Relaxed structures: Fm-3m Pt(111) on I41/a CaWO4(112)

15 cells of Pt(111) on 2 of CaWO4(112), with [13-4] along [1-31]; the film is strained by +2.1% and −3.2% in the plane and +0.9% along its normal. The learned potential PET-MAD placed the film on the substrate, for up to three pairs of terminations. DFT then relaxed up to 6 Å on each side of the interface, with the rest of the substrate held and the rest of the film rigid, and the same atoms of each slab alone.

The interface (Ca24O96Pt90W24), relaxed in r2SCAN+rVV10:
234
Lattice="6.732 7.3846 0 -6.732 7.3846 0 0 0 46.08" pbc="T T F"
O 0.196 5.688 7.104
O 0.196 13.072 7.104
O -2.825 5.942 8.027
O 3.907 5.942 8.027
O -5.02 7.784 8.236
O 1.712 7.784 8.236
O -2.417 8.911 8.413
O 4.315 8.911 8.413
W 0.002 5.483 8.791
W -3.385 7.429 8.809
W 3.347 7.429 8.809
W 0.002 12.868 8.791
Ca -3.243 3.776 8.936
Ca -3.243 11.16 8.936
Ca -0.105 1.698 8.978
O -0.942 3.942 8.983
Ca -0.105 9.083 8.978
O -0.942 11.327 8.983
O 1.61 5.08 9.501
O 1.61 12.464 9.501
O -0.703 6.965 9.596
O 6.028 6.965 9.596
O 2.004 2.258 10.171
O 2.004 9.643 10.171
O -3.401 7.13 10.597
O 3.331 7.13 10.597
O -0.76 2.203 11.15
O -2.941 4.058 11.239
O -0.76 9.587 11.15
O -2.941 11.443 11.239
O -0.359 5.136 11.674
O -0.359 12.521 11.674
Ca -4.729 5.554 11.896
Ca 2.003 5.554 11.896
Ca -1.382 7.351 11.913
Ca 5.35 7.351 11.913
W -4.719 9.234 11.913
W 2.013 9.234 11.913
W -1.349 3.684 11.959
W -1.349 11.068 11.959
O -5.72 7.772 12.158
O 1.012 7.772 12.158
O -3.108 8.936 12.63
O 3.623 8.936 12.63
O 1.362 3.298 12.733
O 1.362 10.683 12.733
O -2.697 5.851 13.271
O 4.035 5.851 13.271
O -1.38 3.38 13.713
O -1.38 10.765 13.713
O 1.303 5.915 14.238
O 1.303 13.3 14.238
O -0.967 7.697 14.344
O 5.765 7.697 14.344
O -5.086 8.854 14.76
O 1.646 8.854 14.76
Ca 0.657 3.692 15.036
W -2.709 5.538 15.036
W 4.023 5.538 15.036
W -6.075 7.385 15.036
W 0.657 7.385 15.036
Ca -2.709 9.231 15.036
Ca 4.023 9.231 15.036
Ca 0.657 11.077 15.036
O -3.698 4.069 15.311
O 3.034 4.069 15.311
O -1.086 5.226 15.728
O -1.086 12.611 15.728
O -3.356 7.008 15.833
O 3.376 7.008 15.833
O -0.672 2.158 16.358
O -0.672 9.543 16.358
O -6.087 7.073 16.801
O 0.645 7.072 16.801
O -3.404 9.608 17.326
O 3.328 9.608 17.326
O 1.058 4.004 17.431
O 1.058 11.389 17.431
O -3.061 5.162 17.848
O 3.671 5.162 17.848
W -0.684 1.846 18.123
W 2.682 3.692 18.123
Ca -0.684 5.538 18.123
Ca -4.05 7.385 18.123
Ca 2.682 7.385 18.123
W -0.684 9.231 18.123
W 2.682 11.077 18.123
Ca -0.684 12.923 18.123
O -1.673 7.762 18.398
O 5.059 7.761 18.398
O 0.939 1.534 18.815
O 0.939 8.919 18.815
O -1.331 3.315 18.92
O -1.331 10.7 18.92
O 1.353 5.851 19.445
O 1.353 13.235 19.445
O 2.67 3.38 19.888
O 2.67 10.765 19.888
O -1.348 5.923 20.416
O 5.395 5.939 20.431
O -3.63 7.688 20.527
O 3.101 7.669 20.499
O -1.03 1.478 20.934
O -1.043 8.861 20.927
Ca 1.376 1.852 21.191
Ca -2.055 3.714 21.182
W 1.341 5.583 21.218
W -2.006 7.384 21.227
W 4.717 7.398 21.228
Ca 1.357 9.232 21.178
Ca -2.046 11.094 21.192
W 1.338 12.981 21.221
O 0.359 4.101 21.598
O 0.365 11.499 21.6
O -3.778 5.266 21.889
O 2.963 5.267 21.878
O -6.006 7.083 21.985
O 0.714 7.067 21.972
O 3.396 9.52 22.429
O -3.327 9.567 22.548
O -1.997 7.039 22.978
O 4.736 7.053 22.985
O 0.774 2.23 23.424
O 0.62 9.574 23.376
O -1.629 4.201 23.498
O -1.622 11.579 23.479
O 1.046 5.304 23.935
W 0.052 3.798 23.987
W 0.041 11.176 24.002
O 0.988 12.72 23.983
W 3.381 9.248 24.21
Ca 0.071 0.153 24.326
Ca 0.107 7.516 24.337
W -3.377 9.231 24.311
Ca -3.439 5.545 24.355
Ca 3.338 5.574 24.356
O -4.352 7.756 24.613
O 2.429 7.762 24.551
O 5.04 9.028 24.781
O -1.771 8.836 24.901
O 2.667 10.721 24.914
O 2.864 3.357 25.202
O -0.023 3.559 25.704
O -0.228 10.887 25.697
Pt 3.114 3.64 27.405
Pt 4.454 6.144 27.359
Pt -3.616 6.067 27.526
Pt -0.934 6.119 27.501
Pt 1.776 6.133 27.512
Pt 0.428 13.507 27.543
Pt -0.941 1.108 27.588
Pt -4.964 8.483 27.599
Pt -2.264 8.487 27.56
Pt 0.436 8.488 27.627
Pt 3.114 8.527 27.581
Pt -0.922 11.084 27.58
Pt -2.294 3.64 27.676
Pt 0.406 3.667 27.651
Pt 1.808 11.015 27.68
Pt -2.285 11.827 29.697
Pt 1.752 4.425 29.794
Pt -3.624 9.386 29.819
Pt 0.402 1.968 29.874
Pt -3.628 4.484 29.943
Pt -0.945 4.484 29.916
Pt -4.977 6.904 29.901
Pt -2.276 6.945 29.875
Pt 0.421 6.882 29.888
Pt 3.113 6.878 29.852
Pt 5.782 6.892 29.855
Pt -0.923 9.386 29.864
Pt 1.766 9.35 29.91
Pt 4.448 9.37 29.891
Pt 0.419 11.846 29.904
Pt -0.938 2.831 32.135
Pt 1.756 2.834 32.102
Pt -2.277 5.326 32.136
Pt 0.432 5.286 32.126
Pt 3.105 5.266 32.067
Pt 1.764 7.742 32.139
Pt 4.44 7.745 32.117
Pt -6.337 7.76 32.144
Pt -3.632 7.787 32.127
Pt -0.93 7.774 32.133
Pt -2.288 10.236 32.092
Pt 0.406 10.214 32.14
Pt -0.968 12.672 32.087
Pt 3.102 10.218 32.15
Pt 1.739 12.692 32.15
Pt -0.94 1.221 34.373
Pt -2.286 3.683 34.373
Pt 0.407 3.683 34.373
Pt 3.099 3.683 34.373
Pt -3.633 6.144 34.373
Pt -0.94 6.144 34.373
Pt 1.753 6.144 34.373
Pt 4.446 6.144 34.373
Pt -4.979 8.606 34.373
Pt -2.286 8.606 34.373
Pt 0.407 8.606 34.373
Pt 3.099 8.606 34.373
Pt -0.94 11.068 34.373
Pt 1.753 11.068 34.373
Pt 0.406 13.529 34.373
Pt 0.409 2.05 36.638
Pt -3.63 4.512 36.638
Pt -0.937 4.512 36.638
Pt 1.756 4.512 36.638
Pt -4.976 6.974 36.638
Pt -2.284 6.974 36.638
Pt 0.409 6.973 36.638
Pt 3.102 6.974 36.638
Pt 5.795 6.973 36.638
Pt -3.63 9.435 36.638
Pt -0.937 9.435 36.638
Pt 1.756 9.435 36.638
Pt 4.448 9.435 36.638
Pt -2.284 11.897 36.638
Pt 0.409 11.897 36.638
Pt -0.935 2.873 38.944
Pt 1.758 2.873 38.944
Pt -2.281 5.334 38.944
Pt 0.412 5.334 38.944
Pt 3.104 5.334 38.944
Pt -6.321 7.796 38.944
Pt -3.628 7.796 38.944
Pt -0.935 7.796 38.944
Pt 1.758 7.796 38.944
Pt 4.451 7.796 38.944
Pt -2.281 10.257 38.944
Pt 0.412 10.257 38.944
Pt 3.104 10.257 38.944
Pt -0.935 12.719 38.944
Pt 1.758 12.719 38.944

The strained slab of Fm-3m Pt(111) alone (Pt90), relaxed in r2SCAN+rVV10:
90
Lattice="6.732 7.3846 0 -6.732 7.3846 0 0 0 25.6" pbc="T T F"
Pt -0.937 1.134 7.137
Pt -2.284 3.596 7.137
Pt 0.409 3.596 7.137
Pt 3.102 3.596 7.138
Pt -3.63 6.058 7.138
Pt -0.937 6.057 7.137
Pt 1.756 6.057 7.138
Pt 4.448 6.058 7.137
Pt -4.976 8.519 7.137
Pt -2.283 8.519 7.137
Pt 0.409 8.519 7.138
Pt 3.102 8.519 7.137
Pt -0.937 10.981 7.138
Pt 1.756 10.98 7.138
Pt 0.409 13.442 7.138
Pt 0.406 1.966 9.43
Pt -3.634 4.428 9.43
Pt -0.941 4.428 9.43
Pt 1.752 4.427 9.431
Pt -4.98 6.889 9.43
Pt -2.287 6.89 9.43
Pt 0.405 6.889 9.43
Pt 3.098 6.889 9.43
Pt 5.791 6.89 9.43
Pt -3.634 9.351 9.43
Pt -0.941 9.351 9.43
Pt 1.752 9.35 9.431
Pt 4.444 9.351 9.43
Pt -2.287 11.813 9.43
Pt 0.406 11.812 9.431
Pt -0.944 2.812 11.682
Pt 1.749 2.812 11.682
Pt -2.29 5.274 11.682
Pt 0.403 5.274 11.682
Pt 3.096 5.273 11.682
Pt -6.329 7.735 11.682
Pt -3.636 7.735 11.682
Pt -0.943 7.735 11.682
Pt 1.749 7.735 11.682
Pt 4.442 7.736 11.682
Pt -2.29 10.197 11.682
Pt 0.403 10.197 11.682
Pt 3.096 10.197 11.682
Pt -0.944 12.659 11.682
Pt 1.749 12.658 11.682
Pt -0.944 1.186 13.933
Pt -2.291 3.648 13.933
Pt 0.402 3.648 13.933
Pt 3.095 3.648 13.933
Pt -3.637 6.109 13.933
Pt -0.944 6.109 13.933
Pt 1.749 6.109 13.933
Pt 4.441 6.109 13.933
Pt -4.983 8.571 13.933
Pt -2.291 8.571 13.933
Pt 0.402 8.571 13.933
Pt 3.095 8.571 13.933
Pt -0.944 11.032 13.933
Pt 1.749 11.032 13.933
Pt 0.402 13.494 13.933
Pt 0.405 2.015 16.198
Pt -3.634 4.477 16.198
Pt -0.941 4.477 16.198
Pt 1.751 4.477 16.198
Pt -4.981 6.938 16.198
Pt -2.288 6.938 16.198
Pt 0.405 6.938 16.198
Pt 3.098 6.938 16.198
Pt 5.79 6.938 16.198
Pt -3.634 9.4 16.198
Pt -0.941 9.4 16.198
Pt 1.751 9.4 16.198
Pt 4.444 9.4 16.198
Pt -2.288 11.862 16.198
Pt 0.405 11.861 16.198
Pt -0.939 2.838 18.504
Pt 1.754 2.838 18.504
Pt -2.286 5.299 18.504
Pt 0.407 5.299 18.504
Pt 3.1 5.299 18.504
Pt -6.325 7.761 18.504
Pt -3.632 7.761 18.504
Pt -0.939 7.761 18.504
Pt 1.754 7.761 18.504
Pt 4.446 7.761 18.504
Pt -2.286 10.222 18.504
Pt 0.407 10.222 18.504
Pt 3.1 10.222 18.504
Pt -0.939 12.684 18.504
Pt 1.754 12.684 18.504
